Relaxed point defects in GaAlAsP (R3m)

Each is one defect in a periodic cell, named by the atoms that it adds and removes. Nearby atoms may have rearranged, and its site needn't be the most stable one. Unless it was free, the lattice is the bulk crystal's, which may come from another functional.

V in place of one Al atom (Al11As12Ga12P12V, charge +1, atomic moments summing to 1 μB), relaxed in r2SCAN:
48
Lattice="-7.875 2.2733 -6.4316 -1.9688 -7.9566 -6.4316 -9.8438 1.1367 6.4316" pbc="T T T"
Ga -9.839 -5.684 -12.836
Al -9.847 -3.41 -9.729
As -7.883 -4.558 -8.888
As -11.822 -4.549 -8.893
Ga -15.768 -4.539 -6.394
Ga -11.846 -4.529 -6.443
Ga -7.851 -4.536 -6.436
Ga -3.938 -4.546 -6.431
Ga -13.777 -1.137 -6.412
Ga -9.839 -1.138 -6.436
P -13.793 -5.688 -5.691
P -9.861 -5.695 -5.711
P -5.902 -5.686 -5.679
P -15.748 -2.275 -5.652
P -11.804 -2.27 -5.671
P -7.871 -2.273 -5.68
P -9.835 1.138 -5.685
V -9.873 -5.702 -3.374
Al -13.8 -5.664 -3.321
Al -5.895 -5.653 -3.316
Al -15.746 -2.276 -3.278
Al -11.805 -2.279 -3.308
Al -7.841 -2.285 -3.317
Al -3.923 -2.27 -3.309
Al -13.781 1.142 -3.308
Al -9.835 1.138 -3.308
Al -5.904 1.125 -3.299
As -13.768 -3.408 -2.451
As -1.963 -3.409 -2.454
As -15.738 0.002 -2.452
As -11.8 0.005 -2.457
As -7.879 -0.015 -2.462
As -3.93 -0.002 -2.454
As -7.909 -6.743 -2.445
As -9.792 -3.483 -2.443
As -5.885 -3.401 -2.436
Ga -9.846 -3.434 0.04
Ga -15.745 -0.006 0
Ga -11.817 -0.007 -0.007
Ga -7.874 -0.041 -0.013
Ga -3.933 -0.001 -0.004
P -9.849 -1.149 0.742
P -11.819 -4.552 0.762
P -13.779 -1.139 0.758
P -5.897 -1.134 0.76
P -15.756 2.267 0.76
Al -9.833 -1.169 3.112
As -9.839 1.136 3.95

Cu in place of one Al atom (Al11As12CuGa12P12, charge -2), relaxed in r2SCAN:
48
Lattice="-7.875 2.2733 -6.4316 -1.9688 -7.9566 -6.4316 -9.8438 1.1367 6.4316" pbc="T T T"
Al -9.842 -3.421 -9.752
As -11.81 -4.547 -8.898
As -7.86 -4.542 -8.903
Ga -15.72 -4.557 -6.492
Ga -11.757 -4.584 -6.424
Ga -7.927 -4.582 -6.431
Ga -3.939 -4.557 -6.434
Ga -9.85 -1.151 -6.425
Ga -13.777 -1.136 -6.425
Ga -5.916 -1.137 -6.432
P -13.763 -5.682 -5.656
P -5.916 -5.682 -5.665
P -15.745 -2.276 -5.676
P -11.809 -2.289 -5.658
P -7.876 -2.291 -5.666
P -9.851 1.128 -5.667
P -9.838 -5.683 -5.603
Cu -9.845 -5.689 -3.376
Al -13.737 -5.725 -3.277
Al -5.946 -5.719 -3.281
Al -15.732 -2.266 -3.314
Al -11.751 -2.304 -3.271
Al -7.923 -2.295 -3.281
Al -3.944 -2.281 -3.298
Al -9.854 1.127 -3.298
Al -5.911 1.137 -3.322
Al -13.774 1.2 -3.271
As -7.946 -6.769 -2.48
As -9.833 -3.503 -2.481
As -13.77 -3.419 -2.462
As -5.909 -3.415 -2.459
As -1.966 -3.42 -2.46
As -15.749 0.009 -2.46
As -11.824 -0.01 -2.455
As -7.871 -0.003 -2.468
As -3.943 0.001 -2.458
Ga -9.833 -3.389 -0.061
Ga -11.795 0.006 0.005
Ga -3.95 -0.004 0.008
Ga -7.881 0.062 0.005
P -15.745 2.28 0.748
P -11.803 -4.546 0.75
P -13.779 -1.136 0.762
P -9.83 -1.131 0.774
P -5.919 -1.128 0.772
Al -9.853 -1.082 3.153
As -9.772 1.175 3.955
Ga -9.855 1.13 6.37

Cu in place of one Al atom (Al11As12CuGa12P12, atomic moments summing to 1.2 μB), relaxed in r2SCAN:
48
Lattice="-7.875 2.2733 -6.4316 -1.9688 -7.9566 -6.4316 -9.8438 1.1367 6.4316" pbc="T T T"
Al -9.845 -3.393 -9.731
As -7.892 -4.56 -8.889
As -11.821 -4.535 -8.879
Ga -15.755 -4.555 -6.473
Ga -7.887 -4.558 -6.415
Ga -11.782 -4.549 -6.402
Ga -3.941 -4.548 -6.432
Ga -13.786 -1.144 -6.434
Ga -9.842 -1.137 -6.424
Ga -5.906 -1.144 -6.433
P -13.775 -5.678 -5.683
P -5.908 -5.688 -5.672
P -15.764 -2.285 -5.692
P -11.814 -2.266 -5.668
P -7.876 -2.28 -5.673
P -9.834 1.139 -5.676
P -9.832 -5.681 -5.616
Al -13.743 -5.666 -3.307
Cu -9.82 -5.673 -3.341
Al -5.951 -5.708 -3.298
Al -15.763 -2.284 -3.313
Al -11.805 -2.254 -3.292
Al -7.916 -2.307 -3.298
Al -3.941 -2.28 -3.304
Al -13.757 1.126 -3.294
Al -9.821 1.146 -3.297
Al -5.89 1.122 -3.299
As -7.961 -6.84 -2.508
As -9.9 -3.481 -2.505
As -13.788 -3.397 -2.459
As -5.924 -3.425 -2.46
As -1.957 -3.387 -2.451
As -15.739 -0.018 -2.459
As -3.909 -0.008 -2.452
As -11.791 0.008 -2.449
As -7.866 -0.021 -2.45
Ga -11.801 -6.817 -0.007
Ga -9.851 -3.411 -0.039
Ga -11.801 0.004 0.005
Ga -7.858 0.023 0.026
Ga -3.935 -0.004 0.007
P -9.831 -1.137 0.75
P -11.813 -4.545 0.755
P -13.78 -1.139 0.76
P -5.898 -1.147 0.762
P -15.747 2.267 0.756
Al -9.807 -1.115 3.125
As -9.777 1.173 3.96

Cu in place of one Al atom (Al11As12CuGa12P12, charge +2), relaxed in r2SCAN:
48
Lattice="-7.875 2.2733 -6.4316 -1.9688 -7.9566 -6.4316 -9.8438 1.1367 6.4316" pbc="T T T"
Ga -9.829 -5.678 -12.82
Al -9.845 -3.368 -9.717
As -7.913 -4.571 -8.895
As -11.839 -4.524 -8.873
Ga -15.776 -4.559 -6.45
Ga -11.784 -4.526 -6.386
Ga -7.859 -4.54 -6.418
Ga -3.945 -4.536 -6.427
Ga -5.897 -1.151 -6.431
Ga -9.836 -1.124 -6.418
P -13.775 -5.676 -5.695
P -5.909 -5.693 -5.687
P -15.773 -2.293 -5.711
P -11.817 -2.253 -5.682
P -7.881 -2.275 -5.686
P -9.832 1.141 -5.667
P -9.811 -5.67 -5.621
Cu -9.815 -5.67 -3.335
Al -5.964 -5.696 -3.317
Al -13.728 -5.63 -3.314
Al -15.777 -2.293 -3.316
Al -7.912 -2.325 -3.316
Al -3.934 -2.276 -3.312
Al -11.839 -2.219 -3.309
Al -13.743 1.08 -3.312
Al -5.868 1.11 -3.286
Al -9.798 1.159 -3.284
As -8.001 -6.887 -2.533
As -9.961 -3.494 -2.53
As -13.8 -3.385 -2.455
As -5.937 -3.433 -2.462
As -15.736 -0.033 -2.457
As -1.953 -3.362 -2.445
As -11.777 0.016 -2.439
As -7.866 -0.041 -2.443
As -3.887 -0.016 -2.447
Ga -9.863 -3.433 -0.014
Ga -5.914 -3.419 -0.008
Ga -11.798 0.005 0.014
Ga -7.84 0.009 0.044
Ga -3.92 -0.004 0.012
P -5.888 -1.156 0.747
P -9.831 -1.142 0.736
P -11.831 -4.543 0.753
P -13.78 -1.138 0.754
P -15.753 2.252 0.754
Al -9.769 -1.119 3.116
As -9.757 1.186 3.987

Cu in place of one Al atom (Al11As12CuGa12P12, charge -1, atomic moments summing to 0.6 μB), relaxed in r2SCAN:
48
Lattice="-7.875 2.2733 -6.4316 -1.9688 -7.9566 -6.4316 -9.8438 1.1367 6.4316" pbc="T T T"
Al -9.841 -3.408 -9.749
As -7.88 -4.558 -8.89
As -11.825 -4.536 -8.911
Ga -15.724 -4.555 -6.479
Ga -11.778 -4.57 -6.447
Ga -7.931 -4.586 -6.416
Ga -3.944 -4.555 -6.433
Ga -13.778 -1.141 -6.421
Ga -9.845 -1.146 -6.431
Ga -5.913 -1.146 -6.432
P -13.768 -5.68 -5.679
P -5.925 -5.689 -5.672
P -15.751 -2.282 -5.673
P -11.808 -2.285 -5.671
P -7.884 -2.298 -5.672
P -9.828 1.138 -5.693
P -9.881 -5.711 -5.633
Cu -9.809 -5.671 -3.393
Al -13.733 -5.685 -3.311
Al -5.958 -5.713 -3.293
Al -15.747 -2.279 -3.306
Al -11.766 -2.288 -3.287
Al -7.919 -2.318 -3.293
Al -3.938 -2.282 -3.307
Al -9.826 1.139 -3.314
Al -5.896 1.125 -3.317
Al -13.763 1.173 -3.287
As -7.964 -6.801 -2.47
As -9.866 -3.508 -2.47
As -13.774 -3.406 -2.459
As -5.913 -3.423 -2.455
As -1.953 -3.4 -2.463
As -15.737 -0.007 -2.458
As -11.8 -0.001 -2.47
As -7.865 -0.03 -2.482
As -3.915 -0.004 -2.462
Ga -11.784 -6.81 -0.041
Ga -9.832 -3.396 -0.048
Ga -11.792 0.005 -0.008
Ga -7.874 0.033 -0.018
Ga -3.94 -0.007 0.002
P -11.804 -4.541 0.75
P -13.776 -1.138 0.755
P -9.828 -1.138 0.752
P -5.911 -1.135 0.76
P -15.736 2.27 0.751
Al -9.813 -1.103 3.121
As -9.767 1.176 3.939

Cu in place of one Al atom (Al11As12CuGa12P12, charge +1, atomic moments summing to 0.6 μB), relaxed in r2SCAN:
48
Lattice="-7.875 2.2733 -6.4316 -1.9688 -7.9566 -6.4316 -9.8438 1.1367 6.4316" pbc="T T T"
Al -9.839 -3.383 -9.727
As -7.903 -4.568 -8.877
As -11.828 -4.53 -8.883
Ga -15.752 -4.551 -6.462
Ga -7.893 -4.562 -6.398
Ga -19.657 -4.529 -6.43
Ga -11.789 -4.542 -6.406
Ga -3.945 -4.546 -6.426
Ga -13.785 -1.142 -6.426
Ga -9.84 -1.132 -6.419
Ga -5.906 -1.147 -6.429
P -13.78 -5.679 -5.693
P -5.919 -5.692 -5.674
P -15.769 -2.287 -5.689
P -11.816 -2.265 -5.672
P -7.885 -2.287 -5.674
P -9.825 1.145 -5.688
P -9.86 -5.7 -5.62
Cu -9.807 -5.666 -3.347
Al -5.951 -5.702 -3.299
Al -13.737 -5.649 -3.319
Al -15.766 -2.285 -3.302
Al -7.909 -2.315 -3.3
Al -3.933 -2.276 -3.308
Al -11.804 -2.246 -3.294
Al -13.75 1.122 -3.297
Al -5.879 1.121 -3.298
Al -9.806 1.154 -3.301
As -7.984 -6.846 -2.503
As -9.918 -3.5 -2.498
As -13.791 -3.395 -2.454
As -5.929 -3.429 -2.454
As -15.74 -0.02 -2.455
As -11.785 0.012 -2.455
As -7.866 -0.033 -2.456
As -1.956 -3.378 -2.446
As -3.902 -0.011 -2.449
Ga -9.847 -3.41 -0.027
Ga -11.8 0.004 0.002
Ga -7.856 0.011 0.019
Ga -3.93 -0.004 0.011
P -9.835 -1.14 0.741
P -11.817 -4.541 0.754
P -13.785 -1.141 0.756
P -5.898 -1.149 0.758
P -15.747 2.264 0.752
Al -9.789 -1.114 3.113
As -9.772 1.179 3.949
